Relaxed structures: Fm-3m Pt(110) on Pm-3n Mo3Ge(110)

3 cells of Pt(110) on 1 of Mo3Ge(110), with [1-1-2] along [001]; the film is strained by +2.3% and +2.3% in the plane and −2.2% along its normal. The learned potential PET-MAD placed the film on the substrate, for up to three pairs of terminations. DFT then relaxed up to 6 Å on each side of the interface, with the rest of the substrate held and the rest of the film rigid, and the same atoms of each slab alone.

The interface (8 Ge, 24 Mo and 27 Pt atoms), relaxed in r2SCAN+rVV10:
59
Lattice="4.9318 0 0 0 6.9746 0 0 0 38.4" pbc="T T F"
Ge 2.468 3.52 6.762
Ge 0.006 6.944 6.761
Mo 0.003 4.245 7.513
Mo 2.471 6.223 7.519
Mo 1.237 1.746 8.427
Mo 3.703 1.745 8.426
Mo 2.468 4.424 9.249
Mo 0.002 6.04 9.245
Ge 2.47 0.001 10.123
Ge 0.004 3.49 10.121
Mo 0.002 0.881 10.975
Mo 2.469 2.608 10.975
Mo 1.233 5.231 11.847
Mo 3.699 5.231 11.847
Mo 2.466 0.872 12.719
Mo 0 2.615 12.719
Ge 0 0 13.591
Ge 2.466 3.487 13.591
Mo 0 4.362 14.467
Mo 2.468 6.096 14.463
Mo 1.23 1.749 15.32
Mo 3.698 1.738 15.327
Mo 2.458 4.323 16.216
Mo 0.021 6.14 16.192
Ge 2.438 0.034 17.049
Ge 4.924 3.438 17.079
Mo 4.919 0.91 18.029
Mo 2.403 2.558 18.024
Mo 3.774 5.262 18.549
Mo 1.297 5.185 18.817
Mo 2.535 0.477 19.713
Mo 4.403 2.883 19.766
Pt 0.082 0.258 20.715
Pt 1.841 2.838 20.799
Pt 3.203 5.125 21.028
Pt 2.518 0.501 22.301
Pt 4.231 2.73 22.312
Pt 0.817 5.091 22.304
Pt 0.076 0.456 23.658
Pt 1.741 2.796 23.671
Pt 3.35 5.121 23.718
Pt 2.545 0.473 25.038
Pt 4.202 2.782 25.04
Pt 0.901 5.114 25.034
Pt 0.083 0.465 26.421
Pt 1.727 2.79 26.421
Pt 3.371 5.115 26.421
Pt 2.551 0.467 27.75
Pt 4.195 2.792 27.75
Pt 0.907 5.117 27.75
Pt 0.088 0.468 29.081
Pt 1.732 2.793 29.081
Pt 3.376 5.118 29.081
Pt 2.56 0.466 30.595
Pt 4.204 2.791 30.595
Pt 0.916 5.115 30.595
Pt 0.097 0.467 31.687
Pt 1.741 2.792 31.687
Pt 3.385 5.116 31.687

The slab of Pm-3n Mo3Ge(110) alone (8 Ge and 24 Mo atoms), relaxed in r2SCAN+rVV10:
32
Lattice="4.9318 0 0 0 6.9746 0 0 0 25.92" pbc="T T F"
Ge 2.468 3.52 6.591
Ge 0.006 6.944 6.589
Mo 0.003 4.245 7.342
Mo 2.471 6.223 7.348
Mo 1.237 1.746 8.255
Mo 3.703 1.745 8.255
Mo 2.468 4.424 9.077
Mo 0.002 6.04 9.073
Ge 0.004 3.49 9.95
Ge 2.47 0.001 9.951
Mo 0.002 0.881 10.803
Mo 2.469 2.608 10.804
Mo 1.233 5.231 11.676
Mo 3.699 5.231 11.676
Mo 2.466 0.872 12.547
Mo 0 2.615 12.547
Ge 0 0 13.419
Ge 2.466 3.487 13.419
Mo 0.005 4.382 14.287
Mo 2.462 6.08 14.287
Mo 3.699 1.745 15.149
Mo 1.232 1.742 15.153
Mo 2.479 4.303 16.047
Mo 4.923 6.157 16.047
Ge 2.47 0.026 16.837
Ge 0.003 3.462 16.838
Mo 0.003 0.924 17.932
Mo 2.467 2.563 17.93
Mo 1.228 5.234 18.47
Mo 3.695 5.229 18.484
Mo 2.29 0.658 19.389
Mo 0.178 2.822 19.389

The strained slab of Fm-3m Pt(110) alone (27 Pt atoms), relaxed in r2SCAN+rVV10:
27
Lattice="4.9318 0 0 0 6.9746 0 0 0 24" pbc="T T F"
Pt 0.226 0.533 6.735
Pt 1.87 2.858 6.735
Pt 3.513 5.183 6.735
Pt 2.677 0.517 7.8
Pt 4.321 2.842 7.801
Pt 1.033 5.167 7.8
Pt 0.156 0.448 9.353
Pt 1.8 2.772 9.353
Pt 3.444 5.097 9.353
Pt 2.612 0.438 10.621
Pt 4.256 2.762 10.621
Pt 0.968 5.087 10.621
Pt 0.148 0.45 12.014
Pt 1.792 2.775 12.014
Pt 3.436 5.1 12.014
Pt 2.616 0.452 13.343
Pt 4.26 2.777 13.343
Pt 0.972 5.102 13.343
Pt 0.153 0.453 14.674
Pt 1.797 2.778 14.674
Pt 3.441 5.103 14.674
Pt 2.625 0.451 16.188
Pt 4.269 2.776 16.188
Pt 0.981 5.1 16.188
Pt 0.162 0.452 17.28
Pt 1.805 2.777 17.28
Pt 3.449 5.101 17.28

The interface (8 Ge, 24 Mo and 27 Pt atoms), relaxed in r2SCAN+rVV10:
59
Lattice="4.9318 0 0 0 6.9746 0 0 0 38.4" pbc="T T F"
Ge 0.005 6.923 6.58
Mo 2.47 6.343 7.397
Mo 0.005 4.271 7.472
Mo 1.21 1.716 8.312
Mo 3.726 1.714 8.308
Mo 2.465 4.377 8.921
Mo 0 6.028 9.078
Ge 0.001 3.48 9.984
Ge 2.469 6.945 9.979
Mo 0.001 0.874 10.818
Mo 2.466 2.63 10.778
Mo 1.235 5.219 11.674
Mo 3.692 5.219 11.675
Mo 2.466 0.872 12.54
Mo 0 2.615 12.54
Ge 0 0 13.412
Ge 2.466 3.487 13.412
Mo 0 4.359 14.284
Mo 2.466 6.103 14.284
Mo 1.24 1.742 15.155
Mo 3.705 1.751 15.15
Mo 2.455 4.28 16.014
Mo 0.007 6.147 15.995
Ge 2.504 0.105 16.885
Ge 0.026 3.418 16.889
Mo 0.058 0.935 17.888
Mo 2.492 2.543 18.01
Mo 3.674 5.21 18.309
Mo 1.171 5.317 18.382
Mo 4.903 2.902 19.619
Mo 3.042 0.373 19.661
Ge 2.247 4.763 20.492
Pt 0.631 0.579 20.705
Pt 4.562 5.178 20.933
Pt 2.433 2.495 21.008
Pt 4.859 2.754 22.332
Pt 3.241 0.327 22.375
Pt 1.589 5.115 22.703
Pt 0.744 0.466 23.784
Pt 2.423 2.7 23.808
Pt 4.065 5.044 23.846
Pt 4.896 2.735 25.148
Pt 3.233 0.401 25.155
Pt 1.631 5.055 25.274
Pt 0.79 0.395 26.573
Pt 2.434 2.72 26.573
Pt 4.078 5.045 26.573
Pt 3.258 0.397 27.902
Pt 4.902 2.722 27.902
Pt 1.614 5.047 27.902
Pt 0.795 0.399 29.233
Pt 2.439 2.724 29.233
Pt 4.083 5.048 29.233
Pt 3.268 0.396 30.747
Pt 4.911 2.721 30.747
Pt 1.624 5.046 30.747
Pt 0.804 0.397 31.839
Pt 2.448 2.722 31.839
Pt 4.092 5.047 31.839
